Relaxed point defects in Mg5InAl9Te20 (P1)

Each is one defect in a periodic cell, named by the atoms that it adds and removes. Nearby atoms may have rearranged, and its site needn't be the most stable one. Unless it was free, the lattice is the bulk crystal's, which may come from another functional.

Mg in place of one Te atom (Al18In2Mg11Te39, charge +1, atomic moments summing to 0.4 μB), relaxed in r2SCAN+rVV10:
70
Lattice="0.001 0.0033 -11.9606 0.0052 13.7598 -0.0035 13.7687 0.0052 -0.0008" pbc="T T T"
Mg 5.479 2.684 -11.958
Mg 8.3 11.022 -11.947
Al 12.559 9.788 -11.847
In 2.336 8.375 -11.569
Te 13.08 4.57 -10.527
Te 2.088 13 -10.465
Te 7.678 1.964 -10.365
Te 3.316 3.506 -10.376
Te 8.917 6.284 -10.413
Te 4.886 7.404 -10.41
Te 11.662 0.813 -10.292
Te 10.426 10.164 -10.313
Te 6.095 11.764 -10.346
Mg 1.038 10.407 -9.715
Al 5.507 9.555 -9.057
Al 10.982 12.371 -9.058
Al 2.73 1.387 -8.951
Al 8.269 4.142 -9.031
Mg 13.685 6.473 -8.712
Te 6.119 4.799 -7.671
Te 7.672 8.969 -7.684
Te 3.274 10.148 -7.688
Te 4.917 0.782 -7.647
Te 0.57 1.983 -7.591
Te 10.485 3.569 -7.635
Te 2.34 6.167 -7.568
Te 11.459 7.525 -7.57
Te 13.104 11.65 -7.601
Te 8.816 12.961 -7.643
Al 5.549 2.812 -6.055
Mg 4.149 12.361 -6.094
In 9.614 1.402 -6.049
Mg 6.916 6.88 -5.962
Al 2.765 8.148 -5.955
Al 8.184 10.926 -5.998
Al 0.078 13.712 -6.033
Mg 1.448 4.103 -5.924
Al 10.974 5.567 -5.916
Mg 12.317 9.514 -5.88
Te 6.178 11.47 -4.478
Te 11.785 0.53 -4.426
Te 7.537 2.278 -4.428
Te 13.006 4.906 -4.378
Te 0.784 8.824 -4.37
Te 10.209 10.481 -4.364
Te 2.044 13.132 -4.417
Te 3.603 3.339 -4.338
Te 9.031 6.137 -4.256
Te 4.786 7.708 -4.334
Al 12.373 2.752 -3.017
Al 4.153 5.547 -2.964
Al 1.429 10.986 -3
Mg 6.914 13.694 -2.996
Al 9.693 8.332 -2.919
Te 0.834 2.118 -1.773
Te 10.191 3.31 -1.679
Te 13.011 11.67 -1.694
Te 4.609 0.606 -1.605
Te 6.291 4.841 -1.611
Te 1.967 6.178 -1.561
Te 7.48 8.897 -1.609
Te 3.53 10.273 -1.561
Te 9.198 13.08 -1.563
Te 11.898 7.761 -1.538
Mg 13.692 0.098 -0.115
Al 1.347 4.081 -0.077
Mg 11.019 5.504 -0.142
Al 6.91 6.861 -0.055
Al 4.162 12.358 -0.072
Al 9.672 1.324 -0.009

Mg in place of one Te atom (Al18In2Mg11Te39, charge -1, atomic moments summing to 0.3 μB), relaxed in r2SCAN+rVV10:
70
Lattice="0.001 0.0033 -11.9606 0.0052 13.7598 -0.0035 13.7687 0.0052 -0.0008" pbc="T T T"
Al 9.677 1.339 -11.96
Al 4.092 12.297 -11.96
Mg 8.323 10.994 -11.94
Al 12.845 9.854 -11.815
In 1.671 8.132 -11.483
Te 13.203 4.729 -10.476
Te 4.822 7.428 -10.504
Te 7.673 1.959 -10.363
Te 3.324 3.531 -10.401
Te 8.947 6.292 -10.412
Te 10.5 10.207 -10.388
Te 6.096 11.732 -10.352
Te 2.053 13.013 -10.372
Te 11.677 0.825 -10.301
Mg 0.884 10.401 -9.564
Al 8.283 4.154 -9.056
Al 5.494 9.491 -9.104
Al 10.973 12.371 -9.075
Al 2.714 1.43 -8.962
Mg 0.299 6.946 -9.021
Te 4.903 0.773 -7.675
Te 10.503 3.571 -7.689
Te 6.132 4.79 -7.694
Te 11.663 7.502 -7.653
Te 7.68 8.958 -7.714
Te 3.32 10.133 -7.659
Te 0.576 2.033 -7.553
Te 8.805 12.958 -7.648
Te 2.402 6.135 -7.455
Te 13.045 11.737 -7.503
In 9.635 1.415 -6.086
Al 5.573 2.789 -6.09
Mg 4.149 12.346 -6.107
Al 0.073 0.005 -5.982
Al 11.042 5.592 -6
Mg 6.901 6.892 -5.986
Al 8.172 10.903 -6.012
Mg 1.46 4.117 -5.851
Al 2.816 8.148 -5.911
Mg 12.332 9.492 -5.899
Te 7.555 2.262 -4.451
Te 6.176 11.473 -4.474
Te 11.76 0.571 -4.413
Te 3.661 3.261 -4.353
Te 12.991 4.912 -4.367
Te 9.061 6.138 -4.361
Te 0.803 8.85 -4.367
Te 10.195 10.442 -4.394
Te 2.062 13.113 -4.412
Te 4.832 7.7 -4.274
Al 12.354 2.771 -2.995
Al 4.211 5.472 -2.993
Mg 6.877 13.701 -2.994
Al 9.7 8.288 -2.922
Al 1.354 11.011 -2.938
Te 12.867 11.715 -1.815
Te 0.783 2.058 -1.748
Te 1.992 6.022 -1.738
Te 4.576 0.536 -1.558
Te 10.207 3.354 -1.621
Te 6.342 4.817 -1.597
Te 7.491 8.867 -1.604
Te 9.152 13.103 -1.557
Te 11.877 7.807 -1.535
Te 3.247 10.171 -1.295
Al 1.349 4.068 -0.13
Mg 11.107 5.559 -0.106
Mg 13.679 13.748 -0.13
Mg 5.468 2.659 -0.01
Al 6.89 6.859 -0.005

Al in place of one Te atom (Al19In2Mg10Te39, charge +1), relaxed in r2SCAN+rVV10:
70
Lattice="0.001 0.0033 -11.9606 0.0052 13.7598 -0.0035 13.7687 0.0052 -0.0008" pbc="T T T"
Mg 5.497 2.682 -11.939
Mg 8.247 11.06 -11.947
Al 12.46 9.955 -11.77
In 2.622 8.483 -11.598
Te 13.068 4.551 -10.511
Te 2.036 12.853 -10.522
Te 3.296 3.4 -10.357
Te 8.942 6.29 -10.397
Te 4.961 7.369 -10.365
Te 11.665 0.811 -10.298
Te 7.686 1.968 -10.342
Te 10.323 10.209 -10.28
Al 0.91 10.275 -10.27
Te 6.055 11.761 -10.333
Al 8.279 4.15 -9.015
Al 5.484 9.559 -9.007
Al 10.99 12.385 -9.026
Al 2.702 1.291 -8.923
Mg 13.64 6.37 -8.604
Te 3.197 10.124 -7.737
Te 13.162 11.632 -7.677
Te 4.904 0.745 -7.629
Te 0.557 1.949 -7.588
Te 10.484 3.587 -7.6
Te 6.134 4.796 -7.64
Te 2.342 6.131 -7.574
Te 11.436 7.53 -7.559
Te 7.655 8.973 -7.648
Te 8.823 12.982 -7.622
Mg 4.119 12.294 -6.104
In 9.611 1.415 -6.022
Al 5.528 2.8 -6.043
Al 2.748 8.14 -5.979
Al 8.205 10.939 -5.984
Al 0.042 13.665 -6.048
Mg 1.459 4.07 -5.919
Al 10.979 5.588 -5.881
Mg 6.938 6.875 -5.918
Mg 12.344 9.551 -5.926
Te 6.187 11.481 -4.487
Te 11.778 0.536 -4.416
Te 7.525 2.295 -4.42
Te 13.03 4.92 -4.366
Te 0.768 8.792 -4.374
Te 10.242 10.496 -4.371
Te 2.022 13.116 -4.434
Te 3.596 3.332 -4.31
Te 4.769 7.693 -4.35
Te 9.061 6.165 -4.199
Al 12.379 2.763 -3.017
Al 1.416 10.963 -3.023
Mg 6.898 13.708 -3.002
Al 4.142 5.553 -2.945
Al 9.744 8.371 -2.883
Te 0.843 2.152 -1.769
Te 10.204 3.328 -1.668
Te 3.624 10.318 -1.699
Te 12.996 11.704 -1.74
Te 4.603 0.627 -1.598
Te 6.289 4.844 -1.596
Te 7.494 8.905 -1.611
Te 9.179 13.101 -1.561
Te 2.003 6.218 -1.484
Te 11.931 7.845 -1.444
Mg 13.672 0.114 -0.151
Mg 11.042 5.535 -0.133
Al 6.956 6.862 -0.057
Al 4.171 12.344 -0.114
Al 9.674 1.339 -0.002
Al 1.348 4.095 -0.044

Al in place of one Te atom (Al19In2Mg10Te39, charge +3), relaxed in r2SCAN+rVV10:
70
Lattice="0.001 0.0033 -11.9606 0.0052 13.7598 -0.0035 13.7687 0.0052 -0.0008" pbc="T T T"
Mg 5.473 2.685 -11.956
Mg 8.246 11.019 -11.949
In 2.478 8.626 -11.483
Te 12.987 4.538 -10.521
Te 2.17 12.998 -10.464
Te 7.666 1.938 -10.373
Te 3.305 3.498 -10.371
Te 8.853 6.293 -10.411
Te 11.674 0.808 -10.276
Te 4.854 7.476 -10.332
Te 10.446 10.06 -10.35
Te 6.131 11.835 -10.307
Al 1.594 10.555 -9.447
Al 11.084 12.317 -9.14
Al 8.23 4.125 -9.04
Al 5.613 9.612 -9.027
Al 2.788 1.417 -8.885
Mg 13.548 6.292 -8.553
Te 10.449 3.555 -7.653
Te 6.074 4.801 -7.697
Te 7.737 8.965 -7.666
Te 13.27 11.522 -7.731
Te 8.938 12.905 -7.681
Te 4.974 0.832 -7.597
Te 0.586 1.953 -7.595
Te 2.305 6.175 -7.614
Te 11.36 7.484 -7.538
Te 3.444 10.215 -7.516
In 9.623 1.384 -6.07
Al 0.112 13.666 -6.062
Al 5.54 2.879 -5.998
Mg 6.862 6.866 -6.001
Al 8.223 10.943 -6.008
Mg 1.457 4.097 -5.919
Al 10.893 5.517 -5.892
Al 2.731 8.084 -5.934
Mg 12.33 9.458 -5.923
Mg 4.234 12.518 -5.946
Te 11.797 0.469 -4.471
Te 7.559 2.268 -4.434
Te 12.977 4.874 -4.395
Te 0.761 8.772 -4.366
Te 10.229 10.438 -4.387
Te 6.242 11.457 -4.445
Te 2.029 13.137 -4.369
Te 3.576 3.398 -4.274
Te 8.894 6.017 -4.279
Te 4.759 7.724 -4.338
Al 9.536 8.253 -3.083
Al 1.479 10.92 -3.056
Al 12.384 2.704 -3.034
Mg 6.979 13.694 -2.987
Al 4.071 5.629 -2.888
Te 0.859 2.168 -1.751
Te 11.777 7.64 -1.77
Te 10.19 3.257 -1.702
Te 13.135 11.725 -1.678
Te 4.636 0.625 -1.649
Te 6.216 4.87 -1.589
Te 7.438 8.903 -1.62
Te 3.6 10.291 -1.582
Te 9.254 13.031 -1.548
Te 1.903 6.334 -1.377
Al 11.833 9.873 -0.529
Mg 13.714 0.177 -0.063
Mg 10.922 5.461 -0.138
Al 6.86 6.878 -0.06
Al 4.256 12.391 -0.107
Al 9.669 1.303 -0.005
Al 1.299 4.126 -0.013

Al in place of one Te atom (Al19In2Mg10Te39, charge -1), relaxed in r2SCAN+rVV10:
70
Lattice="0.001 0.0033 -11.9606 0.0052 13.7598 -0.0035 13.7687 0.0052 -0.0008" pbc="T T T"
Al 4.087 12.424 -11.962
Al 9.684 1.342 -11.945
Mg 5.476 2.72 -11.897
Mg 8.252 11.078 -11.938
In 2.515 8.431 -11.79
Te 13.178 4.812 -10.441
Te 8.96 6.303 -10.396
Te 4.914 7.42 -10.419
Te 10.39 10.256 -10.391
Te 11.689 0.841 -10.302
Te 7.692 1.978 -10.336
Te 3.316 3.545 -10.341
Te 6.06 11.77 -10.335
Te 2.066 12.92 -10.332
Al 0.388 8.934 -10.22
Al 2.7 1.37 -9.005
Al 8.306 4.16 -9.018
Al 5.483 9.567 -9.011
Al 11.031 12.383 -9.048
Mg 0.085 6.827 -8.592
Te 4.893 0.78 -7.666
Te 6.14 4.797 -7.674
Te 7.691 8.983 -7.694
Te 3.265 10.101 -7.685
Te 8.831 12.979 -7.664
Te 0.573 2.017 -7.58
Te 10.505 3.575 -7.618
Te 13.137 11.679 -7.618
Te 2.406 6.074 -7.391
Te 11.424 7.468 -7.448
Mg 4.124 12.3 -6.152
In 9.623 1.403 -6.058
Al 5.539 2.791 -6.078
Al 0.027 13.712 -6.072
Mg 6.917 6.903 -5.978
Al 8.201 10.95 -6.02
Al 2.835 8.152 -5.925
Mg 12.343 9.561 -5.924
Mg 1.437 4.049 -5.824
Al 10.929 5.544 -5.836
Te 7.534 2.275 -4.451
Te 6.194 11.512 -4.511
Te 2.04 13.174 -4.479
Te 11.77 0.563 -4.417
Te 0.816 8.871 -4.376
Te 10.2 10.477 -4.382
Te 3.65 3.278 -4.301
Te 12.984 4.894 -4.317
Te 4.847 7.706 -4.281
Te 8.945 6.095 -4.22
Al 12.368 2.746 -2.962
Al 4.216 5.503 -2.984
Al 9.632 8.323 -2.966
Al 1.425 11.054 -3.024
Mg 6.871 13.722 -2.991
Te 12.985 11.773 -1.788
Te 0.818 2.141 -1.691
Te 3.615 10.427 -1.676
Te 10.213 3.351 -1.607
Te 6.326 4.834 -1.56
Te 2.04 6.131 -1.645
Te 11.82 7.789 -1.634
Te 7.466 8.918 -1.591
Te 9.161 13.126 -1.57
Te 4.613 0.654 -1.54
Mg 11.101 5.568 -0.104
Mg 0.004 0.039 -0.049
Al 1.35 4.148 -0.039
Al 6.943 6.88 -0.025
Al 12.526 9.846 -0.019

Al in place of one Te atom (Al19In2Mg10Te39, charge -3), relaxed in r2SCAN+rVV10:
70
Lattice="0.001 0.0033 -11.9606 0.0052 13.7598 -0.0035 13.7687 0.0052 -0.0008" pbc="T T T"
Mg 8.231 11.047 -11.952
Mg 5.543 2.752 -11.795
Al 6.995 6.758 -11.801
In 3.322 8.309 -11.843
Te 13.135 4.611 -10.481
Te 9.192 6.293 -10.502
Te 0.693 9.126 -10.491
Te 10.415 10.231 -10.39
Te 5.98 11.499 -10.355
Te 11.666 0.814 -10.336
Te 7.77 2.033 -10.307
Te 3.294 3.512 -10.323
Te 2.056 12.899 -10.313
Te 5.273 6.8 -9.732
Al 2.691 1.325 -9.005
Al 8.277 4.315 -8.971
Mg 0.043 6.881 -9.015
Al 11.035 12.386 -9.042
Al 5.553 9.332 -8.853
Te 4.826 0.751 -7.65
Te 10.572 3.625 -7.65
Al 6.287 5.14 -7.674
Te 8.842 13.023 -7.669
Te 0.544 2.049 -7.625
Te 7.813 9.04 -7.558
Te 3.355 10.067 -7.595
Te 13.127 11.718 -7.602
Te 11.543 7.515 -7.51
Te 2.227 6.165 -7.435
Al 5.325 3.119 -6.428
Al 13.707 0.028 -6.102
In 9.545 1.536 -6.096
Mg 4.108 12.318 -6.095
Al 8.219 11.054 -5.976
Mg 1.395 4.083 -5.857
Al 10.967 5.584 -5.897
Mg 6.845 6.981 -5.86
Al 2.783 8.151 -5.876
Mg 12.306 9.606 -5.916
Te 7.352 2.416 -4.672
Te 11.688 0.577 -4.455
Te 6.216 11.591 -4.458
Te 1.934 13.208 -4.521
Te 0.749 8.9 -4.367
Te 3.581 3.281 -4.348
Te 12.971 4.888 -4.31
Te 10.179 10.47 -4.31
Te 8.986 6.114 -4.241
Te 4.718 7.726 -4.149
Mg 6.815 0.155 -3.068
Al 1.311 11.112 -3.054
Al 12.347 2.712 -2.994
Al 4.102 5.459 -2.953
Al 9.572 8.294 -2.923
Te 3.53 10.657 -1.843
Te 0.781 2.049 -1.716
Te 10.159 3.283 -1.694
Te 11.818 7.737 -1.695
Te 12.909 11.703 -1.688
Te 1.952 6.091 -1.599
Te 9.057 13.125 -1.602
Te 6.271 4.849 -1.53
Te 7.402 8.829 -1.483
Te 4.642 0.733 -1.448
Mg 11.173 5.442 -0.237
Al 1.352 4.062 -0.071
Al 9.641 1.31 -0.006
Al 12.465 9.679 -0.035
Al 4.058 12.431 -0.009
Mg 13.773 13.749 -0.024

Al in place of one Te atom (Al19In2Mg10Te39, charge +2, atomic moments summing to 0.5 μB), relaxed in r2SCAN+rVV10:
70
Lattice="0.001 0.0033 -11.9606 0.0052 13.7598 -0.0035 13.7687 0.0052 -0.0008" pbc="T T T"
Mg 5.492 2.695 -11.958
Mg 8.313 11.028 -11.937
Al 12.513 9.876 -11.821
In 2.557 8.445 -11.664
Te 13.048 4.531 -10.526
Te 2.077 12.94 -10.504
Te 7.673 1.964 -10.356
Te 3.309 3.456 -10.37
Te 8.906 6.29 -10.403
Te 4.899 7.378 -10.371
Te 11.654 0.821 -10.284
Te 10.433 10.154 -10.263
Te 6.098 11.77 -10.343
Al 1.031 10.434 -9.896
Al 5.484 9.572 -9.054
Al 8.268 4.139 -9.016
Al 11.001 12.382 -9.045
Al 2.735 1.359 -8.915
Mg 13.591 6.324 -8.59
Te 3.173 10.145 -7.774
Te 7.637 8.976 -7.672
Te 13.174 11.618 -7.675
Te 4.93 0.778 -7.635
Te 0.562 1.965 -7.601
Te 10.474 3.565 -7.601
Te 6.127 4.807 -7.645
Te 2.32 6.137 -7.604
Te 11.393 7.499 -7.553
Te 8.838 12.954 -7.623
Mg 4.129 12.348 -6.121
In 9.615 1.393 -6.018
Al 5.546 2.819 -6.033
Al 2.711 8.124 -5.998
Al 8.189 10.924 -5.984
Al 0.082 13.693 -6.047
Mg 1.458 4.079 -5.92
Al 10.953 5.556 -5.87
Mg 6.936 6.877 -5.926
Mg 12.311 9.507 -5.927
Te 6.161 11.472 -4.492
Te 11.8 0.503 -4.42
Te 7.538 2.284 -4.412
Te 13.02 4.906 -4.37
Te 4.749 7.725 -4.377
Te 0.755 8.803 -4.381
Te 10.234 10.493 -4.371
Te 2.046 13.131 -4.425
Te 3.596 3.341 -4.314
Te 9.04 6.152 -4.189
Al 12.381 2.747 -3.019
Al 4.127 5.575 -2.974
Al 1.431 10.969 -3.049
Mg 6.912 13.692 -2.997
Al 9.731 8.361 -2.892
Te 0.852 2.141 -1.779
Te 10.197 3.306 -1.683
Te 13.055 11.684 -1.669
Te 4.603 0.628 -1.615
Te 6.262 4.862 -1.619
Te 7.494 8.912 -1.605
Te 3.596 10.31 -1.648
Te 9.201 13.078 -1.559
Te 1.95 6.21 -1.521
Te 11.942 7.8 -1.475
Mg 13.675 0.155 -0.115
Mg 11.008 5.509 -0.134
Al 6.924 6.864 -0.068
Al 4.202 12.371 -0.099
Al 9.663 1.33 -0.006
Al 1.336 4.086 -0.048

In in place of one Te atom (Al18In3Mg10Te39, charge +1), relaxed in r2SCAN+rVV10:
70
Lattice="0.001 0.0033 -11.9606 0.0052 13.7598 -0.0035 13.7687 0.0052 -0.0008" pbc="T T T"
Al 9.68 1.347 -11.95
Mg 8.2 11.083 -11.954
Mg 5.503 2.683 -11.929
Al 12.229 9.981 -11.945
In 2.67 8.316 -11.596
Te 13.11 4.585 -10.521
Te 2.05 12.919 -10.46
Te 8.974 6.297 -10.381
In 0.764 10.136 -10.373
Te 11.668 0.819 -10.284
Te 7.693 1.971 -10.333
Te 3.326 3.449 -10.339
Te 5.03 7.351 -10.326
Te 10.264 10.225 -10.267
Te 6.043 11.767 -10.316
Al 8.299 4.151 -9.01
Al 5.5 9.567 -8.977
Al 10.982 12.402 -9.005
Al 2.718 1.33 -8.919
Mg 13.703 6.379 -8.595
Te 3.243 10.129 -7.685
Te 4.913 0.749 -7.62
Te 0.576 1.979 -7.565
Te 10.508 3.587 -7.609
Te 6.15 4.785 -7.638
Te 11.485 7.54 -7.565
Te 7.684 8.987 -7.634
Te 13.126 11.675 -7.621
Te 8.807 12.999 -7.616
Te 2.391 6.138 -7.534
Mg 4.137 12.302 -6.081
In 9.619 1.428 -6.023
Al 5.555 2.79 -6.041
Al 8.196 10.96 -5.971
Al 0.043 13.698 -6.025
Mg 1.481 4.083 -5.889
Al 10.998 5.593 -5.899
Mg 6.928 6.883 -5.931
Al 2.787 8.156 -5.946
Mg 12.355 9.563 -5.907
Te 6.192 11.483 -4.452
Te 11.774 0.561 -4.406
Te 7.544 2.302 -4.408
Te 13.035 4.936 -4.356
Te 0.78 8.794 -4.36
Te 10.233 10.495 -4.368
Te 2.026 13.116 -4.421
Te 3.63 3.316 -4.306
Te 4.8 7.7 -4.31
Te 9.054 6.144 -4.237
Al 12.385 2.777 -3.008
Al 4.194 5.528 -2.953
Al 1.413 10.963 -3.013
Mg 6.906 13.719 -2.991
Al 9.697 8.354 -2.932
Te 0.844 2.135 -1.767
Te 12.978 11.762 -1.77
Te 10.214 3.335 -1.654
Te 4.612 0.624 -1.582
Te 6.328 4.831 -1.585
Te 7.489 8.903 -1.604
Te 3.577 10.323 -1.626
Te 9.186 13.107 -1.553
Te 2.026 6.16 -1.533
Te 11.892 7.829 -1.512
Mg 13.701 0.122 -0.104
Mg 11.054 5.529 -0.12
Al 4.14 12.369 -0.068
Al 1.382 4.07 -0.049
Al 6.993 6.853 -0.049

In in place of one Te atom (Al18In3Mg10Te39, charge +3), loosely relaxed in r2SCAN+rVV10:
70
Lattice="0.001 0.0033 -11.9606 0.0052 13.7598 -0.0035 13.7687 0.0052 -0.0008" pbc="T T T"
Al 9.674 1.315 -11.941
Mg 5.479 2.686 -11.916
Mg 8.237 11.018 -11.901
In 2.691 8.406 -11.763
Te 13.014 4.601 -10.54
Te 8.893 6.312 -10.39
Te 2.148 13.043 -10.44
Te 11.669 0.829 -10.253
Te 7.677 1.952 -10.347
Te 3.31 3.529 -10.349
Te 4.901 7.426 -10.298
Te 10.462 10.093 -10.321
Te 6.103 11.811 -10.283
In 1.469 10.289 -9.639
Al 11.054 12.356 -9.081
Al 8.27 4.136 -9.027
Al 5.593 9.605 -8.972
Al 2.767 1.433 -8.88
Mg 13.589 6.325 -8.548
Te 6.109 4.8 -7.684
Te 7.758 8.97 -7.662
Te 8.877 12.936 -7.668
Te 4.964 0.827 -7.617
Te 0.574 1.984 -7.574
Te 10.482 3.567 -7.634
Te 2.328 6.172 -7.569
Te 13.186 11.581 -7.647
Te 11.397 7.505 -7.518
Te 3.444 10.185 -7.487
In 9.621 1.397 -6.062
Al 5.559 2.852 -6.016
Mg 6.883 6.875 -5.992
Al 8.2 10.958 -5.997
Mg 4.217 12.503 -5.977
Al 0.082 13.691 -6.047
Mg 1.452 4.099 -5.893
Al 10.914 5.536 -5.881
Al 2.768 8.096 -5.905
Mg 12.319 9.496 -5.884
Te 11.78 0.494 -4.446
Te 7.56 2.272 -4.424
Te 12.979 4.887 -4.365
Te 0.776 8.789 -4.354
Te 10.201 10.46 -4.367
Te 6.217 11.468 -4.433
Te 2.033 13.162 -4.385
Te 3.597 3.35 -4.295
Te 8.909 6.028 -4.27
Te 4.789 7.705 -4.302
Al 9.531 8.269 -3.073
Al 1.468 10.954 -3.075
Al 12.371 2.716 -3.015
Mg 6.98 13.696 -2.971
Al 4.148 5.557 -2.935
Te 0.852 2.156 -1.75
Te 11.776 7.695 -1.758
Te 10.182 3.265 -1.681
Te 13.145 11.765 -1.675
Te 4.65 0.64 -1.624
Te 6.263 4.839 -1.569
Te 7.437 8.909 -1.595
Te 3.621 10.369 -1.61
Te 1.916 6.225 -1.509
Te 9.241 13.03 -1.508
Al 11.806 9.94 -0.529
Mg 10.935 5.488 -0.154
Al 6.907 6.86 -0.055
Mg 13.723 0.195 -0.024
Al 1.315 4.09 -0.011
Al 4.222 12.447 -0.047

In in place of one Te atom (Al18In3Mg10Te39, charge -1), relaxed in r2SCAN+rVV10:
70
Lattice="0.001 0.0033 -11.9606 0.0052 13.7598 -0.0035 13.7687 0.0052 -0.0008" pbc="T T T"
Al 9.683 1.347 -11.952
Al 4.077 12.421 -11.96
Mg 5.479 2.714 -11.898
In 2.51 8.409 -11.78
Te 13.192 4.833 -10.461
Te 8.982 6.303 -10.395
Te 4.943 7.407 -10.419
Te 10.342 10.275 -10.412
Te 11.684 0.842 -10.308
Te 7.695 1.976 -10.337
Te 3.322 3.552 -10.346
Te 6.051 11.769 -10.333
Te 2.057 12.921 -10.33
In 0.328 8.99 -10.053
Al 11.011 12.387 -9.062
Al 2.702 1.375 -9.014
Al 8.318 4.159 -9.025
Al 5.493 9.556 -9.016
Mg 0.083 6.725 -8.502
Te 4.891 0.781 -7.671
Te 6.154 4.795 -7.678
Te 7.703 8.984 -7.695
Te 3.277 10.092 -7.686
Te 8.821 12.983 -7.668
Te 0.58 2.024 -7.58
Te 10.512 3.572 -7.621
Te 13.115 11.686 -7.623
Te 2.439 6.047 -7.365
Te 11.418 7.456 -7.441
Mg 4.129 12.298 -6.159
In 9.624 1.402 -6.063
Al 5.551 2.788 -6.085
Al 0.026 13.716 -6.077
Mg 6.919 6.904 -5.984
Al 8.198 10.954 -6.022
Al 2.842 8.149 -5.92
Mg 12.345 9.557 -5.928
Mg 1.449 4.03 -5.793
Al 10.916 5.532 -5.829
Te 7.541 2.279 -4.453
Te 6.192 11.511 -4.51
Te 2.043 13.176 -4.492
Te 11.77 0.568 -4.423
Te 0.816 8.866 -4.381
Te 10.199 10.475 -4.389
Te 3.672 3.261 -4.297
Te 12.981 4.899 -4.315
Te 4.854 7.701 -4.28
Te 8.936 6.093 -4.217
Al 12.371 2.747 -2.963
Al 4.232 5.492 -2.988
Al 9.63 8.324 -2.971
Al 1.424 11.055 -3.036
Mg 6.861 13.729 -2.999
Te 12.979 11.795 -1.82
Te 0.82 2.134 -1.693
Te 2.049 6.12 -1.669
Te 3.602 10.434 -1.677
Te 10.219 3.357 -1.61
Te 6.336 4.827 -1.554
Te 11.82 7.817 -1.633
Te 7.464 8.915 -1.596
Te 9.157 13.14 -1.586
Te 4.607 0.651 -1.538
Mg 0 0.035 -0.053
Al 1.366 4.149 -0.054
Mg 11.108 5.583 -0.119
Al 6.964 6.875 -0.025
Al 12.49 9.896 -0.032
Mg 8.217 11.097 -0.004

In in place of one Te atom (Al18In3Mg10Te39, charge -3), relaxed in r2SCAN+rVV10:
70
Lattice="0.001 0.0033 -11.9606 0.0052 13.7598 -0.0035 13.7687 0.0052 -0.0008" pbc="T T T"
Mg 8.237 11.046 -11.952
In 3.312 8.302 -11.91
Mg 5.545 2.772 -11.795
Al 6.999 6.785 -11.821
Te 13.124 4.606 -10.482
Te 9.202 6.291 -10.532
Te 0.703 9.118 -10.491
Te 10.415 10.23 -10.387
Te 5.983 11.523 -10.371
Te 11.664 0.817 -10.338
Te 7.774 2.02 -10.326
Te 3.304 3.519 -10.305
Te 2.056 12.898 -10.309
Te 5.271 6.871 -9.787
Al 2.701 1.32 -9
Al 8.317 4.293 -9.018
Mg 0.044 6.874 -9.018
Al 11.03 12.39 -9.046
Al 5.562 9.361 -8.869
Te 8.838 13.039 -7.674
Te 4.824 0.693 -7.643
Te 0.554 2.051 -7.631
Te 10.587 3.617 -7.646
Te 7.822 9.066 -7.57
Te 3.361 10.061 -7.595
Te 13.127 11.722 -7.615
In 6.338 5.13 -7.531
Te 11.537 7.511 -7.523
Te 2.236 6.16 -7.445
Al 5.285 3.013 -6.358
Al 13.701 0.032 -6.113
In 9.537 1.542 -6.089
Mg 4.091 12.289 -6.067
Al 8.233 11.074 -5.98
Mg 1.394 4.088 -5.861
Al 10.963 5.587 -5.902
Al 2.77 8.147 -5.882
Mg 12.309 9.606 -5.939
Mg 6.835 7.123 -5.784
Te 7.353 2.392 -4.633
Te 11.685 0.574 -4.461
Te 6.225 11.574 -4.458
Te 1.918 13.213 -4.522
Te 0.739 8.906 -4.375
Te 3.533 3.246 -4.306
Te 12.966 4.889 -4.313
Te 10.198 10.474 -4.324
Te 8.981 6.129 -4.245
Te 4.666 7.732 -4.108
Al 1.3 11.117 -3.058
Mg 6.825 0.125 -3.046
Al 12.349 2.706 -3.001
Al 4.079 5.438 -2.944
Al 9.594 8.303 -2.928
Te 3.534 10.703 -1.868
Te 0.769 2.031 -1.706
Te 10.159 3.278 -1.707
Te 11.835 7.743 -1.698
Te 12.905 11.697 -1.682
Te 1.921 6.054 -1.598
Te 9.08 13.105 -1.611
Te 6.263 4.864 -1.534
Te 7.415 8.844 -1.508
Te 4.654 0.747 -1.445
Mg 11.185 5.439 -0.261
Al 1.348 4.036 -0.055
Al 9.648 1.3 -0.023
Al 12.471 9.676 -0.026
Al 4.05 12.45 -0.013
Mg 13.767 13.736 -0.015
